Relaxed surfaces of AlLi3As2Te2Cs4 (Pccm)

Miller indices refer to the conventional cell with roughly a = 13.7 Å, b = 8.5 Å, c = 6.6 Å. A slab's termination, or an adsorbate's site, needn't be the most stable one. Unless it was free, the lattice is the bulk crystal's, which may come from another functional.

A (010) slab (4 Al, 8 As, 16 Cs, 12 Li and 8 Te atoms), relaxed in r2SCAN+rVV10:
48
Lattice="6.6884 0 0 0 13.5858 0 0 0 30.5731" pbc="T T F"
Cs 3.344 1.644 8.202
Cs 0 11.942 8.202
Cs 0 4.928 8.261
Cs 3.344 8.658 8.261
Te 3.344 5.042 9.651
Te 0 8.544 9.651
As 0 1.441 9.884
As 3.344 12.145 9.884
Li 1.681 3.174 11.144
Li 5.007 3.174 11.144
Li 1.672 6.793 11.112
Li 5.016 6.793 11.112
Li 1.663 10.411 11.144
Li 5.025 10.411 11.144
Al 1.672 0 11.159
Al 5.016 0 11.159
As 3.344 1.445 12.437
As 0 12.141 12.437
Te 0 5.047 12.585
Te 3.344 8.539 12.585
Cs 3.344 4.985 14.002
Cs 0 8.601 14.002
Cs 0 1.668 14.092
Cs 3.344 11.918 14.092
Cs 3.344 1.668 16.481
Cs 0 11.918 16.481
Cs 0 4.985 16.571
Cs 3.344 8.601 16.571
Te 3.344 5.047 17.988
Te 0 8.539 17.988
As 0 1.445 18.136
As 3.344 12.141 18.136
Al 1.672 0 19.414
Al 5.016 0 19.414
Li 1.663 3.174 19.429
Li 5.025 3.174 19.429
Li 1.681 10.411 19.429
Li 5.007 10.411 19.429
Li 1.672 6.793 19.461
Li 5.016 6.793 19.461
As 3.344 1.441 20.689
As 0 12.145 20.689
Te 0 5.042 20.922
Te 3.344 8.544 20.922
Cs 3.344 4.928 22.312
Cs 0 8.658 22.312
Cs 0 1.644 22.372
Cs 3.344 11.942 22.372

A (120) slab (6 Al, 12 As, 24 Cs, 18 Li and 12 Te atoms), relaxed in r2SCAN+rVV10 with the first 40 atoms held:
72
Lattice="6.6884 0 0 0 28.4087 0 0 0 31.8085" pbc="T T F"
Te 3.344 19.81 12.6
Cs 3.344 5.595 12.783
Cs 0 12.965 13.125
As 0 27.409 13.148
Li 1.672 21.912 13.48
Li 5.016 21.912 13.48
Cs 0 2.45 13.834
As 0 16.414 13.811
Cs 3.344 9.82 14.177
Te 3.344 24.013 14.359
Li 1.672 18.441 14.539
Li 5.016 18.441 14.539
As 3.344 13.664 14.651
Cs 3.344 27.681 14.804
Cs 0 6.344 15.237
Te 0 20.66 15.383
Te 0 10.169 15.542
Al 1.672 15.415 15.462
Al 5.016 15.415 15.462
Cs 0 24.485 15.687
Cs 3.344 3.148 16.121
As 3.344 17.165 16.274
Li 1.672 12.388 16.386
Li 5.016 12.388 16.386
Te 3.344 6.816 16.565
Cs 3.344 21.009 16.748
As 0 14.415 17.113
Cs 0 28.379 17.091
Li 1.672 8.917 17.445
Li 5.016 8.917 17.445
As 0 3.42 17.777
Cs 0 17.864 17.8
Cs 3.344 25.234 18.142
Te 3.344 11.019 18.325
Li 1.672 5.447 18.504
Li 5.016 5.447 18.504
As 3.344 0.67 18.616
Cs 3.344 14.687 18.769
Cs 0 21.759 19.203
Te 0 7.665 19.348
Cs 3.344 0.925 8.29
Cs 0 25.911 9.101
As 0 0.918 9.849
Cs 3.344 22.774 10.181
As 3.344 26.639 10.657
Li 1.409 2.904 10.764
Li 5.279 2.904 10.764
Cs 0 19.253 11.291
Te 0 5.145 11.367
Al 1.669 28.354 11.48
Al 5.019 28.354 11.48
Te 0 23.156 11.551
As 3.344 1.77 12.197
Cs 3.344 16.117 12.159
Li 1.664 25.344 12.41
Li 5.025 25.344 12.41
Al 1.671 2.432 19.425
Al 5.017 2.432 19.425
Cs 0 11.561 19.632
Te 0 25.595 19.649
As 3.344 4.175 20.213
Li 1.692 27.857 20.38
Li 4.996 27.857 20.38
Te 3.344 22.341 20.523
Cs 3.344 8.037 20.718
As 0 1.442 21.084
Li 1.925 24.494 21.283
Li 4.764 24.494 21.283
Cs 0 4.904 21.767
Te 3.344 26.549 22.387
Cs 3.344 1.81 22.768
Cs 0 27.153 23.644

A (100) slab (2 Al, 4 As, 8 Cs, 6 Li and 4 Te atoms), relaxed in r2SCAN+rVV10 with the first 10 atoms held:
24
Lattice="6.6884 0 0 0 8.2922 0 0 0 29.9658" pbc="T T F"
As 0 1.287 12.792
As 3.344 7.005 12.792
Cs 3.344 2.95 13.016
Cs 0 5.342 13.016
Li 1.672 0 14.519
Li 5.016 0 14.519
Cs 0 2.863 16.331
Cs 3.344 5.429 16.331
Te 3.344 1.455 16.395
Te 0 6.837 16.395
Li 1.672 0 8.653
Cs 6.575 2.808 9.487
Cs 3.458 5.485 9.487
As 3.311 1.288 9.942
As 0.033 7.004 9.942
Al 5.016 0 11.347
Al 1.672 0 11.419
Li 5.016 0 18.115
Li 1.672 0 18.179
Te 6.654 1.528 19.894
Te 3.378 6.764 19.894
Cs 3.28 2.932 20.019
Cs 0.064 5.361 20.019
Li 5.016 0 21.122

A (100) slab (2 Al, 4 As, 8 Cs, 6 Li and 4 Te atoms), relaxed in r2SCAN+rVV10:
24
Lattice="6.6884 0 0 0 8.2922 0 0 0 29.9658" pbc="T T F"
Li 1.672 0 8.72
Cs 3.417 2.885 9.923
Cs 6.616 5.407 9.923
Te 0.037 1.518 9.957
Te 3.308 6.774 9.957
Li 1.672 0 11.845
Li 5.016 0 11.805
Cs 0.01 2.961 13.337
Cs 3.334 5.331 13.337
As 3.353 1.287 13.541
As 6.679 7.006 13.541
Al 1.672 0 14.983
Al 5.016 0 14.983
As 0.009 1.287 16.425
As 3.335 7.006 16.425
Cs 3.355 2.961 16.629
Cs 6.678 5.331 16.629
Li 5.016 0 18.121
Li 1.672 0 18.161
Te 3.381 1.518 20.008
Cs 0.073 2.885 20.042
Cs 3.272 5.407 20.042
Te 6.652 6.774 20.008
Li 5.016 0 21.246

A (010) slab (6 Al, 12 As, 24 Cs, 18 Li and 12 Te atoms), relaxed in r2SCAN+rVV10 with the first 24 atoms held:
72
Lattice="6.6884 0 0 0 13.5858 0 0 0 38.8653" pbc="T T F"
Cs 3.344 1.661 16.482
Cs 0 11.925 16.482
Cs 0 4.976 16.57
Cs 3.344 8.61 16.57
Te 3.344 5.04 17.978
Te 0 8.546 17.978
As 0 1.438 18.145
As 3.344 12.148 18.145
Al 1.672 0 19.433
Al 5.016 0 19.433
Li 1.672 3.165 19.433
Li 5.016 3.165 19.433
Li 1.672 6.793 19.433
Li 5.016 6.793 19.433
Li 1.672 10.421 19.433
Li 5.016 10.421 19.433
As 3.344 1.438 20.72
As 0 12.148 20.72
Te 0 5.04 20.887
Te 3.344 8.546 20.887
Cs 3.344 4.976 22.295
Cs 0 8.61 22.295
Cs 0 1.661 22.383
Cs 3.344 11.925 22.383
Cs 3.344 1.644 8.202
Cs 0 11.942 8.202
Cs 0 4.928 8.261
Cs 3.344 8.658 8.261
Te 3.344 5.042 9.651
Te 0 8.544 9.651
As 0 1.441 9.884
As 3.344 12.145 9.884
Li 1.681 3.174 11.144
Li 5.007 3.174 11.144
Li 1.672 6.793 11.112
Li 5.016 6.793 11.112
Li 1.663 10.411 11.144
Li 5.025 10.411 11.144
Al 1.672 0 11.159
Al 5.016 0 11.159
As 3.344 1.445 12.437
As 0 12.141 12.437
Te 0 5.047 12.585
Te 3.344 8.539 12.585
Cs 3.344 4.985 14.002
Cs 0 8.601 14.002
Cs 0 1.668 14.092
Cs 3.344 11.918 14.092
Cs 3.344 1.668 24.773
Cs 0 11.918 24.773
Cs 0 4.985 24.863
Cs 3.344 8.601 24.863
Te 3.344 5.047 26.281
Te 0 8.539 26.281
As 0 1.445 26.428
As 3.344 12.141 26.428
Al 1.672 0 27.706
Al 5.016 0 27.706
Li 1.663 3.174 27.721
Li 5.025 3.174 27.721
Li 1.681 10.411 27.721
Li 5.007 10.411 27.721
Li 1.672 6.793 27.753
Li 5.016 6.793 27.753
As 3.344 1.441 28.982
As 0 12.145 28.982
Te 0 5.042 29.214
Te 3.344 8.544 29.214
Cs 3.344 4.928 30.605
Cs 0 8.658 30.605
Cs 0 1.644 30.664
Cs 3.344 11.942 30.664
